Relaxed structures from a DFT study of interstitial Ti in Si3N4 (P63/m)

They can include metastable forms and reference structures, such as a clean host or a free molecule. Learned potentials proposed many of the starting structures, and made any amorphous part.

A periodic cell (N96Si72Ti, charge -2), relaxed in HSE06:
169
Lattice="0 -13.173 0 11.4082 -6.5865 0 -3.8027 6.5865 11.6245" pbc="T T T"
Ti 5.561 -15.26 0.545
N 1.387 -11.198 0.721
N 9.018 -11.116 0.735
Si -0.211 -10.474 0.728
Si 7.39 -10.49 0.742
N 0.128 -8.781 0.718
N 4.836 -8.776 0.72
N 7.595 -8.771 0.728
Si 1.677 -8.093 0.709
Si 9.192 -8.12 0.736
Si 6.219 -7.729 0.718
N 1.418 -6.379 0.717
N 9.049 -6.403 0.738
N 5.202 -4.499 0.734
Si 3.514 -3.945 0.721
N 3.587 -2.294 0.733
N 0.908 -2.117 0.722
Si 2.372 -1.172 0.718
N 8.976 -15.56 0.796
Si 10.153 -14.344 0.757
N 5.307 -12.957 0.763
Si 7.125 -13.568 1.056
Si 7.852 -15.91 2.075
N 10.44 -17.637 2.186
N 2.382 -13.373 2.17
N 10.102 -13.368 2.199
Si 5.171 -11.99 2.192
Si 2.204 -11.653 2.174
Si 9.817 -11.656 2.18
N 3.788 -10.966 2.189
N 6.53 -10.886 2.207
Si 4.045 -9.263 2.19
N 10.01 -8.571 2.203
N 2.49 -8.515 2.17
N 6.159 -6.792 2.179
Si 9.019 -5.45 2.184
Si 1.364 -5.444 2.181
Si 6.031 -5.062 2.177
N 2.794 -4.483 2.204
N 0.001 -4.384 2.182
N 7.625 -4.446 2.222
Si 0.191 -2.667 2.18
N 6.461 -14.898 2.345
N 8.704 -15.434 3.636
Si 10.039 -14.357 3.628
N 1.389 -11.198 3.636
N 8.962 -11.207 3.629
Si -0.202 -10.503 3.63
Si 7.383 -10.474 3.646
N 0.031 -8.792 3.611
Si 1.608 -8.101 3.597
Si 9.195 -8.104 3.647
Si 6.219 -7.731 3.644
N 1.396 -6.384 3.633
N 9.028 -6.388 3.644
N 5.198 -4.602 3.635
Si 3.611 -3.902 3.622
N 1.036 -2.175 3.624
N 3.853 -2.183 3.619
Si 2.453 -1.153 3.611
Si 5.442 -14.619 3.67
N 5.17 -12.911 3.669
N 4.834 -8.764 3.657
N 7.606 -8.762 3.659
N 2.441 -8.537 5.038
Si 5.172 -11.988 5.117
Si 2.214 -11.651 5.085
N 3.794 -10.955 5.118
N 6.585 -10.982 5.104
Si 4.018 -9.244 5.117
N -1.419 -6.795 5.08
N 6.189 -6.789 5.102
Si 1.378 -5.416 5.067
Si 8.987 -5.428 5.083
Si -1.599 -5.072 5.077
Si 6.023 -5.061 5.093
N -0.007 -4.383 5.069
N 2.789 -4.398 5.077
N 7.608 -4.389 5.103
Si 0.219 -2.67 5.076
Si 7.839 -2.668 5.061
N -1.367 -1.971 5.091
N 6.254 -1.938 5.122
N 2.405 -0.207 5.076
N -1.007 2.157 5.081
N 8.621 -15.357 6.546
N 1.367 -11.215 6.532
N 8.982 -11.195 6.534
Si -0.214 -10.5 6.529
N -0.009 -8.779 6.487
Si 1.579 -8.088 6.454
Si 9.198 -8.108 6.539
Si -1.393 -7.744 6.53
N 1.391 -6.362 6.511
N 9.005 -6.387 6.53
N 5.175 -4.623 6.545
Si 3.596 -3.91 6.535
N 1.027 -2.176 6.53
N 3.811 -2.195 6.533
Si 2.433 -1.155 6.529
N 5.2 -12.951 6.562
Si 7.393 -10.492 6.554
N 4.817 -8.759 6.579
N 7.607 -8.778 6.551
Si 6.215 -7.744 6.564
Si 5.399 -1.506 6.553
N 2.405 -8.529 7.856
Si 5.167 -11.999 8.018
N 3.786 -10.96 8.021
N 6.59 -10.999 8.003
N -1.432 -6.787 7.981
N 6.2 -6.798 8.016
Si 1.386 -5.437 7.983
Si -1.588 -5.063 7.985
Si 6.007 -5.081 8.004
N 0.006 -4.392 7.979
N 2.788 -4.413 7.988
N 7.594 -4.398 7.993
Si 0.22 -2.677 7.984
Si 7.801 -2.682 7.988
N -1.365 -1.97 7.985
N 6.217 -1.98 7.999
N 2.409 -0.212 7.979
Si -2.436 1.146 7.981
Si 2.204 1.515 7.989
N -1.036 2.159 7.967
Si 3.982 -9.224 8.077
N -0.086 -8.804 9.338
Si 1.512 -8.149 9.283
Si -1.426 -7.747 9.432
N 1.41 -6.403 9.426
N -2.409 -4.599 9.436
Si 3.59 -3.911 9.449
N 1.037 -2.192 9.433
N 3.79 -2.193 9.444
Si -2.209 -1.529 9.439
Si 5.381 -1.519 9.447
Si 2.417 -1.138 9.449
N -2.412 0.191 9.427
N 5.225 0.198 9.449
N 1.322 1.877 9.417
Si -0.226 2.646 9.427
N -2.832 4.418 9.447
Si 7.401 -10.5 9.456
N 7.61 -8.786 9.456
N 4.797 -8.73 9.525
Si 6.199 -7.758 9.485
N 5.17 -4.627 9.456
N 2.332 -8.977 10.419
Si 5.207 -12.024 10.911
N 3.854 -11.017 10.916
N 6.637 -11.042 10.899
N -1.434 -6.798 10.884
N 6.243 -6.786 10.933
Si 1.391 -5.47 10.906
Si -1.592 -5.075 10.896
Si 6.014 -5.068 10.916
N 0.012 -4.417 10.896
N 2.787 -4.416 10.899
N 7.602 -4.391 10.892
Si 0.239 -2.7 10.889
Si 7.776 -2.671 10.898
N -1.321 -1.954 10.87
N 6.192 -1.99 10.893
N 2.367 -0.183 10.902
Si -2.443 1.138 10.879
Si 2.247 1.583 10.877
N -1.025 2.107 10.869
Si 3.907 -9.228 11.11

A periodic cell (N96Si72Ti, charge -1, net moment 1 μB), relaxed in HSE06:
169
Lattice="0 -13.173 0 11.4082 -6.5865 0 -3.8027 6.5865 11.6245" pbc="T T T"
Si 5.405 -14.695 0.735
Si 10 -14.331 0.704
N 5.215 -12.97 0.733
N 1.387 -11.195 0.742
N 8.984 -11.196 0.722
Si -0.207 -10.509 0.737
Si 7.395 -10.508 0.721
N -0.017 -8.788 0.707
N 4.82 -8.777 0.718
N 7.602 -8.793 0.726
Si 1.575 -8.112 0.711
Si 9.196 -8.125 0.738
Si 6.221 -7.756 0.714
N 1.412 -6.383 0.719
N 9.02 -6.403 0.749
N 5.171 -4.625 0.724
Si 3.593 -3.909 0.729
N 1.026 -2.167 0.737
N 3.81 -2.193 0.735
Si 2.431 -1.15 0.736
N 8.602 -15.343 0.865
N 10.398 -17.594 2.192
N 6.211 -15.151 2.207
N 2.4 -13.373 2.189
N 10.005 -13.374 2.173
Si 5.184 -12.019 2.186
Si 9.816 -11.653 2.175
Si 2.219 -11.646 2.191
N 3.809 -10.973 2.19
N 6.588 -11.001 2.178
Si 4.008 -9.254 2.169
N 2.416 -8.559 2.165
N 10.034 -8.569 2.188
N 6.2 -6.79 2.151
Si 1.376 -5.433 2.17
Si 8.99 -5.435 2.188
Si 6.013 -5.068 2.174
N 0 -4.387 2.173
N 2.78 -4.41 2.18
N 7.604 -4.394 2.221
Si 0.214 -2.674 2.182
Si 7.799 -15.847 2.267
Si 5.38 -14.694 3.65
Si 10.027 -14.317 3.629
N 5.208 -12.963 3.644
N 1.388 -11.195 3.646
N 8.97 -11.204 3.63
Si -0.204 -10.498 3.639
Si 7.391 -10.489 3.628
N -0.009 -8.78 3.62
N 7.605 -8.776 3.618
N 4.814 -8.725 3.603
Si 1.579 -8.104 3.616
Si 9.198 -8.105 3.633
Si 6.233 -7.721 3.611
N 1.397 -6.379 3.62
N 9.033 -6.382 3.637
N 5.174 -4.611 3.624
Si 3.585 -3.918 3.637
N 1.021 -2.171 3.631
N 3.79 -2.198 3.647
Si 2.421 -1.146 3.643
N 8.623 -15.329 3.684
N 6.312 -6.732 5.025
Si 5.187 -12.009 5.098
Si 2.229 -11.632 5.108
N 6.578 -10.97 5.086
N 3.824 -10.935 5.109
Si 4.008 -9.196 5.071
N 2.397 -8.554 5.068
N -1.413 -6.785 5.084
Si 1.352 -5.434 5.077
Si 8.996 -5.428 5.085
Si -1.611 -5.067 5.088
Si 6.042 -5.027 5.07
N -0.023 -4.388 5.066
N 2.777 -4.434 5.087
N 7.633 -4.367 5.102
Si 0.206 -2.683 5.072
Si 7.826 -2.657 5.122
N -1.368 -1.968 5.078
N 6.226 -1.998 5.084
N 2.407 -0.195 5.097
N -1.015 2.18 5.084
N 4.818 -8.5 6.422
N 5.293 -13.011 6.515
N 1.36 -11.218 6.545
Si -0.212 -10.506 6.542
Si 7.382 -10.482 6.542
N -0.02 -8.792 6.529
N 7.646 -8.783 6.508
Si 1.559 -8.107 6.528
Si 9.232 -8.097 6.537
Si -1.373 -7.725 6.543
Si 6.343 -7.669 6.488
N 1.285 -6.379 6.518
N 9.053 -6.373 6.535
N 5.216 -4.551 6.522
Si 3.589 -3.926 6.538
N 1.017 -2.212 6.516
N 3.798 -2.206 6.535
Si 5.399 -1.559 6.538
Si 2.406 -1.182 6.534
N 8.619 -15.305 6.561
N 8.948 -11.226 6.551
Si 3.916 -7.214 7.663
N 6.434 -6.71 7.939
Si 5.173 -12.126 7.994
N 3.766 -11.249 7.974
N 6.474 -10.905 7.992
N 2.455 -8.491 7.952
N -1.403 -6.791 8.005
Si 1.36 -5.437 7.98
Si -1.612 -5.069 8.005
Si 6.062 -5.02 7.97
N -0.023 -4.399 7.994
N 2.73 -4.355 7.985
N 7.646 -4.345 8
Si 0.221 -2.692 7.985
Si 7.836 -2.643 8.012
N -1.343 -1.957 7.983
N 6.229 -1.992 8.003
N 2.28 -0.291 7.993
Si -2.418 1.159 7.994
Si 2.181 1.443 7.993
N -1.014 2.182 7.996
Ti 4.503 -9.451 8.205
N 0.025 -8.788 9.449
N 7.647 -8.755 9.412
Si 1.625 -8.12 9.436
Si 6.193 -7.751 9.409
N 1.413 -6.386 9.444
N -2.467 -4.623 9.444
N 5.188 -4.607 9.421
Si 3.586 -3.925 9.432
Si -2.19 -1.509 9.433
Si 2.399 -1.198 9.443
N -2.349 0.217 9.446
Si -0.202 2.669 9.448
Si 7.354 -10.447 9.471
Si -1.355 -7.74 9.455
N 1.013 -2.225 9.454
N 3.801 -2.212 9.452
Si 5.399 -1.561 9.464
N 5.277 0.155 9.472
N 1.367 1.943 9.451
N -2.772 4.435 9.465
N 5.16 -9.008 9.909
Si 5.205 -12.051 10.914
N 6.635 -11.079 10.929
N 2.458 -8.564 10.914
N -1.399 -6.791 10.907
N 6.192 -6.766 10.885
Si 1.376 -5.44 10.897
Si -1.612 -5.068 10.897
Si 6.02 -5.06 10.887
N -0.013 -4.408 10.901
N 2.787 -4.427 10.893
N 7.616 -4.385 10.894
Si 0.201 -2.695 10.899
Si 7.83 -2.675 10.909
N -1.371 -1.973 10.895
N 6.232 -2.004 10.919
N 2.376 -0.237 10.884
Si -2.415 1.157 10.894
Si 2.203 1.487 10.898
N -1.021 2.191 10.904
N 3.796 -11.04 10.969
Si 4.028 -9.33 11.061

A periodic cell (N96Si72Ti, net moment 2 μB), relaxed in HSE06:
169
Lattice="0 -13.173 0 11.4082 -6.5865 0 -3.8027 6.5865 11.6245" pbc="T T T"
N 8.627 -15.353 0.712
Si 5.396 -14.69 0.71
Si 10.026 -14.327 0.718
N 5.205 -12.967 0.713
N 1.372 -11.203 0.738
N 8.981 -11.203 0.708
Si -0.213 -10.498 0.737
Si 7.395 -10.5 0.716
N 0 -8.781 0.731
N 4.822 -8.763 0.725
N 7.606 -8.783 0.733
Si 1.591 -8.106 0.727
Si 9.198 -8.106 0.74
Si 6.225 -7.743 0.727
N 1.41 -6.381 0.724
N 9.011 -6.381 0.734
N 5.177 -4.616 0.724
Si 3.593 -3.911 0.727
N 1.023 -2.175 0.734
N 3.805 -2.196 0.728
Si 2.424 -1.156 0.736
N 10.39 -17.588 2.187
Si 7.817 -15.858 2.159
N 6.239 -15.135 2.156
N 2.388 -13.38 2.188
N 9.992 -13.373 2.17
Si 5.172 -12.015 2.162
Si 2.206 -11.655 2.187
Si 9.828 -11.64 2.156
N 3.795 -10.973 2.174
N 6.582 -11.002 2.166
Si 4.012 -9.26 2.177
N 2.43 -8.548 2.18
N 10.041 -8.547 2.187
N 6.189 -6.793 2.179
Si 1.384 -5.431 2.176
Si 8.985 -5.434 2.185
Si 6.01 -5.069 2.177
N 0.011 -4.387 2.166
N 2.79 -4.416 2.179
N 7.601 -4.398 2.174
Si 0.214 -2.672 2.186
N 8.656 -15.399 3.6
Si 5.395 -14.688 3.604
Si 10.022 -14.337 3.612
N 5.168 -12.966 3.609
N 1.37 -11.205 3.64
N 9.008 -11.134 3.582
Si -0.214 -10.494 3.637
Si 7.404 -10.499 3.608
N 0.004 -8.777 3.633
N 4.823 -8.768 3.632
N 7.6 -8.78 3.633
Si 1.592 -8.099 3.631
Si 9.196 -8.113 3.638
Si 6.223 -7.741 3.63
N 1.399 -6.376 3.633
N 9.014 -6.384 3.639
N 5.178 -4.615 3.633
Si 3.59 -3.913 3.633
N 1.022 -2.182 3.642
N 3.808 -2.2 3.63
Si 2.426 -1.159 3.639
Si 5.17 -12.018 5.066
Si 2.209 -11.657 5.087
Si 9.75 -11.66 5.062
N 3.799 -10.972 5.08
N 6.628 -11.048 5.079
Si 4.008 -9.256 5.082
N 2.427 -8.55 5.084
N -1.478 -6.817 5.083
N 6.194 -6.793 5.083
Si 1.363 -5.422 5.085
Si 8.988 -5.436 5.088
Si 6.012 -5.07 5.083
N -0.037 -4.404 5.09
N 2.773 -4.402 5.087
N 7.606 -4.396 5.087
Si 0.206 -2.69 5.09
Si 7.836 -2.689 5.054
N -1.376 -1.973 5.094
N 6.27 -1.921 5.052
N 2.407 -0.207 5.091
N -1.024 2.183 5.093
Ti 7.603 -13.175 5.813
N 8.582 -15.299 6.546
N 5.28 -12.942 6.542
N 1.375 -11.209 6.541
Si -0.205 -10.503 6.542
N 0.004 -8.787 6.543
N 4.827 -8.769 6.532
N 7.605 -8.778 6.538
Si 1.593 -8.103 6.537
Si 9.199 -8.103 6.541
Si 6.223 -7.737 6.537
N 1.397 -6.38 6.533
N 9.018 -6.38 6.541
N 5.179 -4.614 6.531
Si 3.598 -3.896 6.534
N 1.031 -2.184 6.538
N 3.842 -2.182 6.535
Si 2.442 -1.164 6.54
N 8.94 -11.253 6.57
Si 7.375 -10.485 6.569
Si -1.368 -7.742 6.558
Si 5.466 -1.512 6.563
Si 5.188 -12.01 8.012
N 3.799 -10.982 7.992
N 6.555 -10.948 8.024
Si 4.017 -9.266 7.987
N 2.433 -8.555 7.984
N -1.366 -6.794 8.015
N 6.197 -6.789 7.986
Si 1.377 -5.427 7.985
Si -1.592 -5.072 8.019
Si 6.015 -5.06 7.987
N -0.005 -4.387 7.994
N 2.781 -4.404 7.982
N 7.612 -4.393 7.992
Si 0.214 -2.673 7.991
Si 7.806 -2.674 8.017
N -1.375 -1.972 7.991
N 6.202 -2.041 8.045
N 2.404 -0.21 7.991
Si -2.419 1.155 7.994
Si 2.211 1.513 7.994
N -1.02 2.181 7.992
N 0.008 -8.786 9.45
N 4.822 -8.758 9.437
Si 1.597 -8.104 9.436
Si 6.226 -7.739 9.439
N 1.415 -6.379 9.436
N 5.17 -4.627 9.438
Si 3.589 -3.915 9.439
N 1.013 -2.17 9.445
Si -2.207 -1.518 9.447
Si 2.419 -1.156 9.448
N -2.386 0.207 9.445
N 1.373 1.962 9.444
Si -0.209 2.674 9.448
Si 7.394 -10.488 9.465
N 7.61 -8.775 9.45
Si -1.37 -7.744 9.462
N -2.436 -4.624 9.467
N 3.792 -2.199 9.459
Si 5.383 -1.533 9.469
N 5.219 0.2 9.455
N -2.779 4.416 9.459
Si 5.185 -12.019 10.906
N 3.803 -10.978 10.893
N 6.584 -10.993 10.912
Si 4.016 -9.262 10.887
N 2.431 -8.556 10.886
N -1.402 -6.793 10.911
N 6.201 -6.792 10.891
Si 1.379 -5.431 10.888
Si -1.593 -5.069 10.913
Si 6.013 -5.067 10.885
N -0.002 -4.391 10.896
N 2.78 -4.411 10.891
N 7.605 -4.39 10.892
Si 0.21 -2.675 10.898
Si 7.816 -2.673 10.908
N -1.374 -1.97 10.9
N 6.23 -1.97 10.918
N 2.393 -0.205 10.9
Si -2.422 1.157 10.897
Si 2.212 1.519 10.898
N -1.019 2.176 10.899

A periodic cell (N96Si72Ti, charge +1, net moment 3 μB), relaxed in HSE06:
169
Lattice="0 -13.173 0 11.4082 -6.5865 0 -3.8027 6.5865 11.6245" pbc="T T T"
Ti 0 0 0
N 8.634 -15.36 0.722
Si 5.405 -14.693 0.727
Si 10.022 -14.319 0.727
N 5.197 -12.97 0.722
N 1.33 -11.272 0.723
N 8.985 -11.189 0.722
Si -0.23 -10.464 0.748
Si 7.39 -10.507 0.727
N 0.001 -8.77 0.722
N 4.816 -8.757 0.729
N 7.594 -8.787 0.722
Si 1.598 -8.098 0.729
Si 9.177 -8.14 0.748
Si 6.214 -7.74 0.729
N 1.416 -6.379 0.729
N 9.097 -6.385 0.723
N 5.176 -4.624 0.729
Si 3.596 -3.921 0.729
N 3.813 -2.203 0.722
N 0.981 -2.102 0.723
Si 2.461 -1.155 0.748
N 10.374 -17.554 2.194
Si 7.822 -15.854 2.178
N 6.237 -15.146 2.176
N 2.427 -13.381 2.194
N 9.998 -13.372 2.176
Si 5.176 -12.02 2.178
Si 2.211 -11.661 2.197
Si 9.819 -11.645 2.178
N 3.794 -10.975 2.17
N 6.581 -11.002 2.176
Si 4.01 -9.259 2.182
N 2.42 -8.566 2.179
N 10.015 -8.585 2.194
N 6.209 -6.794 2.179
Si 1.384 -5.429 2.182
Si 8.993 -5.428 2.197
Si 6.014 -5.071 2.182
N 0.007 -4.384 2.17
N 2.78 -4.399 2.179
N 7.608 -4.4 2.17
Si 0.204 -2.671 2.197
N 8.626 -15.349 3.627
Si 5.399 -14.694 3.63
Si 10.025 -14.323 3.631
N 5.21 -12.969 3.627
N 1.367 -11.209 3.637
N 8.98 -11.201 3.627
Si -0.213 -10.488 3.648
Si 7.392 -10.502 3.63
N 0 -8.775 3.634
N 4.817 -8.76 3.631
N 7.6 -8.786 3.634
Si 1.591 -8.104 3.636
Si 9.189 -8.114 3.648
Si 6.222 -7.743 3.636
N 1.413 -6.378 3.631
N 9.024 -6.385 3.637
N 5.178 -4.621 3.631
Si 3.595 -3.913 3.636
N 1.018 -2.165 3.637
N 3.809 -2.199 3.634
Si 2.432 -1.158 3.648
Si 5.181 -12.019 5.079
Si 2.21 -11.653 5.093
N 3.8 -10.977 5.081
N 6.585 -11 5.082
Si 4.011 -9.261 5.086
N 2.426 -8.557 5.086
N -1.41 -6.789 5.082
N 6.198 -6.793 5.086
Si 1.382 -5.43 5.086
Si 8.987 -5.433 5.093
Si -1.591 -5.064 5.079
Si 6.015 -5.068 5.086
N 0.001 -4.389 5.081
N 2.785 -4.409 5.086
N 7.607 -4.393 5.081
Si 0.211 -2.673 5.093
Si 7.818 -2.677 5.079
N -1.376 -1.974 5.093
N 6.234 -1.971 5.082
N 2.398 -0.205 5.094
N -1.021 2.178 5.093
N 8.627 -15.351 6.531
N 5.208 -12.968 6.531
N 1.372 -11.202 6.543
N 8.981 -11.199 6.531
Si -0.213 -10.496 6.545
Si 7.394 -10.5 6.532
N -0.001 -8.78 6.543
N 4.821 -8.764 6.538
N 7.604 -8.784 6.543
Si 1.591 -8.105 6.539
Si 9.196 -8.109 6.545
Si -1.382 -7.74 6.532
Si 6.224 -7.743 6.539
N 1.408 -6.38 6.538
N 9.016 -6.384 6.543
N 5.179 -4.616 6.538
Si 3.594 -3.912 6.539
N 1.021 -2.173 6.543
N 3.805 -2.196 6.543
Si 5.396 -1.52 6.532
Si 2.425 -1.154 6.545
Si 5.173 -12.015 7.976
N 3.797 -10.974 7.991
N 6.588 -11.008 7.987
Si 4.011 -9.26 7.989
N 2.428 -8.552 7.993
N -1.418 -6.788 7.987
N 6.192 -6.795 7.993
Si 1.383 -5.43 7.989
Si -1.584 -5.059 7.976
Si 6.014 -5.07 7.989
N 0.006 -4.388 7.991
N 2.788 -4.413 7.993
N 7.606 -4.398 7.991
Si 0.214 -2.671 7.994
Si 7.819 -2.685 7.976
N -1.375 -1.972 7.997
N 6.239 -1.964 7.987
N 2.395 -0.204 7.997
Si -2.42 1.15 7.994
Si 2.206 1.521 7.994
N -1.021 2.176 7.997
Si 7.401 -10.502 9.427
N 4.825 -8.774 9.445
Si 1.591 -8.102 9.442
Si -1.387 -7.745 9.427
Si 6.221 -7.744 9.442
N 1.397 -6.379 9.445
N -2.41 -4.588 9.43
N 5.186 -4.607 9.445
Si 3.596 -3.914 9.442
N 1.024 -2.171 9.449
Si -2.214 -1.528 9.447
Si 5.394 -1.512 9.427
Si 2.43 -1.153 9.447
N -2.393 0.199 9.448
N 5.178 0.207 9.43
N 1.368 1.973 9.449
Si -0.216 2.681 9.447
N -2.769 4.381 9.43
N -0.003 -8.773 9.454
N 7.599 -8.789 9.454
N 3.812 -2.198 9.454
Si 5.144 -12.018 10.876
N 6.625 -11.071 10.901
N 3.793 -10.97 10.902
Si 4.009 -9.252 10.896
N 2.43 -8.549 10.896
N -1.492 -6.788 10.901
N 6.189 -6.794 10.896
Si 1.391 -5.433 10.896
Si 6.008 -5.075 10.896
Si -1.572 -5.033 10.877
N 0.011 -4.386 10.902
N 2.79 -4.416 10.896
N 7.604 -4.403 10.902
Si 0.216 -2.666 10.898
Si 7.836 -2.709 10.877
N -1.38 -1.984 10.903
N 6.275 -1.901 10.901
N 2.409 -0.203 10.903
Si -2.417 1.146 10.898
Si 2.201 1.52 10.898
N -1.029 2.187 10.902

A periodic cell (N96Si72Ti, charge +2, net moment 2 μB), relaxed in HSE06:
169
Lattice="0 -13.173 0 11.4082 -6.5865 0 -3.8027 6.5865 11.6245" pbc="T T T"
N 8.624 -15.352 0.727
Si 5.394 -14.69 0.726
Si 10.025 -14.329 0.726
N 5.21 -12.966 0.727
N 1.375 -11.2 0.719
N 8.983 -11.202 0.727
Si -0.211 -10.498 0.717
Si 7.397 -10.5 0.726
N -0.002 -8.783 0.732
N 4.823 -8.758 0.732
N 7.608 -8.783 0.732
Si 1.59 -8.109 0.734
Si 9.197 -8.107 0.717
Si 6.228 -7.741 0.734
N 1.412 -6.384 0.732
N 9.012 -6.382 0.719
N 5.174 -4.617 0.732
Si 3.59 -3.909 0.734
N 1.021 -2.177 0.719
N 3.803 -2.193 0.732
Si 2.422 -1.155 0.717
N 10.391 -17.593 2.176
Si 7.814 -15.848 2.176
N 6.231 -15.14 2.183
N 2.385 -13.376 2.176
N 9.996 -13.38 2.183
Si 5.184 -12.016 2.176
Si 9.819 -11.655 2.176
Si 2.219 -11.649 2.16
N 3.805 -10.973 2.185
N 6.59 -10.999 2.182
Si 4.016 -9.256 2.182
N 2.424 -8.565 2.187
N 10.04 -8.551 2.176
N 6.206 -6.791 2.187
Si 1.384 -5.436 2.182
Si 8.979 -5.427 2.159
Si 6.009 -5.067 2.182
N 0.003 -4.395 2.185
N 2.779 -4.404 2.187
N 7.601 -4.391 2.185
Si 0.211 -2.683 2.16
N 8.633 -15.368 3.634
Si 5.396 -14.687 3.629
Si 10.022 -14.33 3.629
N 5.191 -12.965 3.634
N 1.378 -11.206 3.625
N 8.993 -11.186 3.634
Si -0.205 -10.497 3.61
Si 7.399 -10.503 3.629
N 4.827 -8.755 3.637
Si 1.59 -8.114 3.635
Si 9.193 -8.102 3.61
Si 6.232 -7.739 3.635
N 1.413 -6.389 3.637
N 9.016 -6.377 3.625
N 5.169 -4.615 3.637
Si 3.587 -3.906 3.635
N 1.015 -2.176 3.625
Si 2.421 -1.161 3.61
N -0.008 -8.791 3.65
N 7.617 -8.785 3.65
N 3.799 -2.185 3.65
Si 5.2 -12.022 5.083
Si 2.247 -11.605 5.062
N 3.821 -10.97 5.093
N 6.596 -11.007 5.083
Si 4.021 -9.247 5.085
N 2.418 -8.583 5.091
N -1.421 -6.795 5.083
N 6.224 -6.787 5.091
Si 1.39 -5.446 5.085
Si 8.926 -5.425 5.062
Si -1.603 -5.078 5.083
Si 5.997 -5.067 5.085
N -0.002 -4.41 5.093
N 2.766 -4.389 5.091
N 7.59 -4.38 5.093
Si 0.235 -2.73 5.062
Si 7.812 -2.659 5.083
N 6.235 -1.958 5.083
N -1.305 -1.867 5.097
N 2.269 -0.197 5.097
N -0.964 2.064 5.097
Ti 0 0 5.812
N 8.642 -15.37 6.534
N 5.184 -12.972 6.534
N 1.305 -11.306 6.528
N 8.99 -11.177 6.534
Si 7.387 -10.513 6.539
N 0.002 -8.763 6.532
N 4.813 -8.752 6.541
N 7.588 -8.79 6.532
Si 1.603 -8.095 6.542
Si -1.39 -7.727 6.54
Si 6.209 -7.738 6.542
N 1.422 -6.378 6.541
N 9.139 -6.39 6.528
N 5.174 -4.629 6.541
Si 3.597 -3.928 6.542
N 3.818 -2.207 6.532
N 0.964 -2.064 6.528
Si 5.411 -1.519 6.539
Si -0.235 -10.443 6.563
Si 9.161 -8.155 6.563
Si 2.482 -1.162 6.563
Si 5.176 -12.02 7.99
N 3.792 -10.975 7.974
N 6.582 -11.005 7.987
Si 4.009 -9.257 7.996
N 2.416 -8.573 7.99
N -1.413 -6.784 7.988
N 6.217 -6.794 7.99
Si 1.387 -5.43 7.996
Si -1.589 -5.059 7.99
Si 6.013 -5.072 7.996
N 0.008 -4.382 7.974
N 2.776 -4.392 7.99
N 7.609 -4.402 7.974
Si 0.205 -2.676 8.015
Si 7.822 -2.68 7.99
N -1.377 -1.967 8
N 6.24 -1.971 7.987
N 2.393 -0.209 8
Si -2.421 1.161 8.015
Si 2.216 1.516 8.015
N -1.015 2.176 8
Si 7.393 -10.503 9.443
N -0.002 -8.778 9.44
N 4.818 -8.76 9.442
N 7.604 -8.786 9.44
Si 1.59 -8.105 9.449
Si -1.384 -7.737 9.443
Si 6.224 -7.744 9.449
N 1.412 -6.379 9.442
N -2.424 -4.608 9.438
N 5.178 -4.62 9.442
Si 3.595 -3.911 9.449
N 1.017 -2.167 9.449
N 3.807 -2.195 9.44
Si 5.399 -1.519 9.443
N -2.385 0.203 9.449
N 5.203 0.205 9.438
N 1.368 1.964 9.449
N -2.779 4.404 9.438
Si -2.218 -1.524 9.465
Si 2.429 -1.159 9.465
Si -0.211 2.683 9.465
Si 5.18 -12.018 10.891
N 3.801 -10.977 10.893
N 6.586 -11.001 10.893
Si 4.011 -9.26 10.899
N 2.425 -8.558 10.898
N -1.411 -6.789 10.893
N 6.199 -6.794 10.898
Si 1.383 -5.43 10.898
Si -1.59 -5.064 10.891
Si 6.014 -5.069 10.898
N 0.002 -4.39 10.893
N 2.785 -4.408 10.898
N 7.606 -4.393 10.893
Si 0.211 -2.675 10.908
Si 7.818 -2.677 10.891
N -1.375 -1.973 10.906
N 6.234 -1.969 10.893
N 2.396 -0.204 10.906
Si -2.422 1.155 10.908
Si 2.211 1.521 10.908
N -1.021 2.177 10.905
